Relaxed surfaces of Sc9N8Sb3 (P-3m1)

Miller indices refer to the conventional cell with roughly a = 3.2 Å, c = 31.7 Å. A slab's termination, or an adsorbate's site, needn't be the most stable one. Unless it was free, the lattice is the bulk crystal's, which may come from another functional.

A (0001) slab (8 N, 3 Sb and 9 Sc atoms), relaxed in r2SCAN with the first 15 atoms held:
20
Lattice="3.2148 0 0 -1.6074 2.7841 0 0 0 43.4023" pbc="T T F"
Sc 0 0 12.4
N 0 1.856 13.61
Sc 1.607 0.928 14.955
N 0 0 16.211
Sc 0 1.856 17.524
N 1.607 0.928 18.804
Sc 0 0 20.099
N 0 1.856 21.394
Sc 1.607 0.928 22.674
N 0 0 23.987
Sc 0 1.856 25.243
N 1.607 0.928 26.588
Sc 0 0 27.798
N 0 1.856 29.213
Sc 1.607 0.928 30.333
Sb 0 0 7.388
Sc 0 1.856 9.86
N 1.607 0.928 10.985
Sb 0 0 32.764
Sb 0 0 35.938

A (01-13) slab (32 N, 12 Sb and 36 Sc atoms), relaxed in r2SCAN with the first 32 atoms held:
80
Lattice="3.2148 0 0 -1.6074 32.7881 0 0 0 25.3979" pbc="T T F"
N 0 28.319 10.72
Sc 1.607 2.254 10.868
N 1.607 9.05 10.997
Sb 1.607 16.039 11.075
N 1.607 23.029 11.154
Sc 1.607 29.825 11.283
N 0 3.76 11.431
Sc 0 10.369 11.609
Sc 0 24.634 11.691
Sb 1.607 12.941 11.892
N 0 31.299 11.854
Sc 1.607 5.211 12.009
N 1.607 26.04 12.28
Sc 0 0 12.422
N 0 6.748 12.563
Sc 0 27.577 12.834
N 1.607 1.489 12.989
Sb 0 19.847 12.951
Sc 1.607 8.154 13.153
Sc 1.607 22.419 13.234
N 1.607 29.028 13.412
Sc 0 2.963 13.56
N 0 9.759 13.689
Sb 0 16.749 13.768
N 0 23.738 13.846
Sc 0 30.534 13.975
N 1.607 4.469 14.123
Sc 1.607 11.078 14.302
Sc 1.607 25.343 14.383
N 1.607 32.008 14.546
Sb 0 13.65 14.584
Sc 0 5.92 14.701
Sb 0 18.548 7.109
Sc 0 26.352 7.65
N 1.607 0.377 7.918
Sc 1.607 6.896 7.945
Sc 1.607 20.986 7.873
N 1.607 27.538 8.054
Sc 0 1.532 8.191
Sb 0 15.794 8.273
N 0 8.309 8.378
N 0 22.239 8.526
Sc 0 29.227 8.709
N 1.607 3.191 8.882
Sc 1.607 9.684 8.887
Sb 0 12.214 9.011
Sc 1.607 23.798 9.061
N 1.607 30.442 9.223
Sc 0 4.4 9.358
N 0 25.313 9.505
Sc 0 32.136 9.619
N 1.607 6.115 9.827
Sb 1.607 19.116 10.193
Sc 1.607 26.89 10.222
N 0 0.817 10.385
Sc 0 7.472 10.496
Sc 0 21.652 10.572
N 0 26.714 14.866
Sc 1.607 0.674 15.034
N 1.607 7.455 15.183
Sc 1.607 28.221 15.643
Sb 1.607 20.482 15.715
N 0 2.124 15.774
Sc 0 8.837 15.98
Sc 0 23.151 15.977
N 0 29.869 16.029
Sc 1.607 3.782 16.187
N 1.607 10.68 16.338
N 1.607 24.322 16.392
Sc 1.607 31.097 16.546
Sb 1.607 17.011 16.592
N 0 5.05 16.658
Sc 0 11.809 16.99
Sc 0 26.033 17.073
N 0 32.745 17.228
N 1.607 27.171 17.333
Sc 1.607 6.669 17.375
Sc 0 1.141 17.595
N 0 7.856 17.649
Sb 1.607 14.305 17.727

A (01-13) slab (32 N, 12 Sb and 36 Sc atoms), relaxed in r2SCAN with the first 30 atoms held:
80
Lattice="3.2148 0 0 -1.6074 32.7881 0 0 0 25.5878" pbc="T T F"
N 1.607 23.029 10.754
Sc 1.607 29.825 10.884
N 0 3.76 11.032
Sc 0 10.369 11.21
Sc 0 24.634 11.291
Sb 1.607 12.941 11.492
N 0 31.299 11.455
Sc 1.607 5.211 11.609
N 1.607 26.04 11.88
Sc 0 0 12.022
N 0 6.748 12.164
Sc 0 27.577 12.435
N 1.607 1.489 12.59
Sb 0 19.847 12.552
Sc 1.607 8.154 12.753
Sc 1.607 22.419 12.834
N 1.607 29.028 13.013
Sc 0 2.963 13.161
N 0 9.759 13.29
Sb 0 16.749 13.368
N 0 23.738 13.447
Sc 0 30.534 13.576
N 1.607 4.469 13.724
Sc 1.607 11.078 13.902
Sc 1.607 25.343 13.984
N 1.607 32.008 14.147
Sb 0 13.65 14.185
Sc 0 5.92 14.302
N 0 26.75 14.573
Sc 1.607 0.709 14.715
Sc 1.607 21.365 7.245
N 1.607 27.925 7.945
Sc 0 1.836 7.985
Sb 0 15.057 7.962
N 0 22.397 7.984
N 0 8.565 8.195
Sc 0 29.096 8.21
N 1.607 3.045 8.362
Sc 1.607 9.653 8.368
Sb 0 12.278 8.542
Sc 1.607 24.027 8.71
Sb 1.607 19.147 8.925
N 1.607 30.733 8.92
Sc 0 4.632 9.044
N 0 25.207 9.265
Sc 0 31.971 9.387
N 1.607 5.932 9.558
Sc 1.607 26.932 9.637
N 0 0.876 9.805
Sc 0 7.493 9.918
Sc 0 21.633 10.081
Sb 1.607 16.29 10.24
N 0 28.348 10.415
Sc 1.607 2.275 10.549
N 1.607 9.128 10.659
N 1.607 7.518 14.865
Sc 1.607 28.274 15.053
N 0 2.177 15.191
Sc 0 8.895 15.401
Sb 1.607 20.493 15.476
Sc 0 23.184 15.675
N 0 29.645 15.791
Sc 1.607 3.634 15.971
N 1.607 10.528 16.02
N 1.607 24.565 16.053
Sb 1.607 17.025 16.182
Sc 1.607 31.362 16.224
N 0 5.372 16.354
Sc 0 11.929 16.605
Sc 0 25.98 16.566
N 0 32.584 16.683
Sc 1.607 6.589 16.88
N 1.607 27.477 17.221
Sc 0 1.453 17.384
Sb 1.607 14.361 17.404
N 0 8.288 17.524
Sc 0 28.73 17.617
N 1.607 2.616 17.656
Sb 0 21.244 17.949
Sc 1.607 9.506 17.964

A (01-12) slab (32 N, 12 Sb and 36 Sc atoms), relaxed in r2SCAN with the first 25 atoms held:
80
Lattice="3.2148 0 0 0 32.1917 0 0 0 25.8859" pbc="T T F"
Sb 1.607 12.94 11.436
N 1.607 23.054 11.545
N 1.607 1.436 11.572
N 0 6.712 11.588
N 0 28.362 11.555
Sc 0 24.609 12.214
Sc 1.607 29.816 12.242
Sc 0 2.857 12.265
Sc 1.607 8.065 12.292
N 1.607 25.961 12.918
N 0 31.237 12.934
N 1.607 4.311 12.952
N 0 9.619 12.962
Sb 0 19.733 13.07
Sc 1.607 0.482 13.624
Sc 0 5.709 13.648
Sb 0 16.577 13.624
Sc 1.607 22.272 13.566
Sc 0 27.446 13.6
Sc 1.607 10.882 13.682
Sb 0 13.422 14.178
N 0 1.918 14.314
N 1.607 7.194 14.33
N 0 23.536 14.287
N 1.607 28.844 14.297
Sb 0 19.064 7.115
N 0 8.847 7.758
N 0 30.561 7.764
Sc 1.607 9.938 7.981
Sc 1.607 21.446 7.991
Sb 0 15.548 8.064
Sc 1.607 31.712 8.12
Sc 0 26.636 8.312
Sc 0 4.959 8.396
Sb 0 12.53 8.487
N 1.607 6.109 8.893
N 0 22.548 8.862
N 1.607 27.718 8.853
N 0 1.069 8.984
Sc 0 7.715 9.412
Sc 0 29.452 9.371
Sc 1.607 2.253 9.598
Sc 1.607 24.025 9.568
Sb 1.607 19.23 9.991
N 0 3.896 10.147
N 0 25.444 10.105
N 1.607 9.163 10.251
N 1.607 30.756 10.251
Sb 1.607 16.122 10.528
Sc 0 21.696 10.818
Sc 0 10.387 10.87
Sc 1.607 27.023 10.921
Sc 0 32.15 10.855
Sc 1.607 5.273 10.961
Sc 0 30.241 14.927
Sc 1.607 3.387 15.041
Sc 0 8.52 14.994
Sc 1.607 25.084 15.013
N 0 4.807 15.635
N 0 26.427 15.6
N 1.607 10.185 15.739
N 1.607 31.671 15.744
Sb 1.607 20.15 15.889
Sc 0 1.088 16.277
Sc 0 11.507 16.432
Sb 1.607 16.645 16.434
Sc 0 22.759 16.364
Sc 1.607 6.119 16.526
Sc 1.607 27.777 16.475
N 1.607 2.295 16.902
N 1.607 23.903 16.893
N 0 7.884 17.033
N 0 29.459 17.006
Sb 1.607 13.864 17.423
Sc 1.607 30.572 17.491
Sc 1.607 8.987 17.608
Sc 0 25.519 17.748
Sc 0 3.842 17.759
N 1.607 5.001 18.12
N 1.607 26.646 18.084

A (01-12) slab (32 N, 12 Sb and 36 Sc atoms), relaxed in r2SCAN with the first 36 atoms held:
80
Lattice="3.2148 0 0 0 32.1917 0 0 0 25.9471" pbc="T T F"
N 0 3.829 10.93
N 1.607 9.138 10.94
N 0 25.48 10.897
N 1.607 30.755 10.913
Sb 1.607 19.252 11.048
Sc 0 21.791 11.545
Sc 0 0 11.603
Sc 1.607 5.227 11.627
Sb 1.607 16.096 11.603
Sc 1.607 26.965 11.578
Sc 0 10.401 11.66
Sb 1.607 12.94 12.157
N 1.607 1.436 12.292
N 0 6.712 12.308
N 1.607 23.054 12.265
N 0 28.362 12.275
Sc 0 24.609 12.934
Sc 0 2.857 12.985
Sc 1.607 8.065 13.013
Sc 1.607 29.816 12.962
N 1.607 25.961 13.639
N 1.607 4.311 13.672
N 0 9.619 13.682
N 0 31.237 13.655
Sb 0 19.733 13.79
Sc 1.607 0.482 14.345
Sb 0 16.577 14.345
Sc 1.607 22.272 14.287
Sc 0 27.446 14.32
Sc 0 5.709 14.369
Sc 1.607 10.882 14.403
Sb 0 13.422 14.899
N 0 1.918 15.035
N 0 23.536 15.007
N 1.607 28.844 15.017
N 1.607 7.194 15.05
Sc 0 23.719 7.637
Sc 0 2.154 7.74
Sb 0 18.819 7.886
N 1.607 3.33 8.184
N 1.607 24.897 8.177
N 0 8.836 8.471
N 0 30.466 8.451
Sc 1.607 9.912 8.761
Sb 0 15.978 8.772
Sc 1.607 21.189 8.771
Sc 1.607 31.562 8.872
Sc 0 4.865 9.014
Sc 0 26.513 8.954
Sb 0 12.598 9.377
N 0 1.113 9.477
N 0 22.549 9.489
N 1.607 6.09 9.634
N 1.607 27.697 9.577
Sc 0 7.65 10.104
Sc 0 29.335 10.088
Sc 1.607 24.102 10.242
Sc 1.607 2.385 10.307
Sc 0 30.288 15.64
Sc 0 8.571 15.705
Sc 1.607 25.023 15.843
Sc 1.607 3.338 15.859
N 0 26.583 16.314
N 0 4.976 16.37
N 1.607 10.124 16.458
N 1.607 31.56 16.47
Sb 1.607 20.075 16.57
Sc 1.607 27.808 16.933
Sc 1.607 6.161 16.993
Sc 0 1.111 17.075
Sc 0 11.485 17.176
Sb 1.607 16.695 17.175
Sc 0 22.762 17.186
N 1.607 2.208 17.496
N 1.607 23.837 17.476
N 0 7.776 17.77
N 0 29.343 17.763
Sb 1.607 13.854 18.061
Sc 1.607 30.519 18.207
Sc 1.607 8.954 18.31
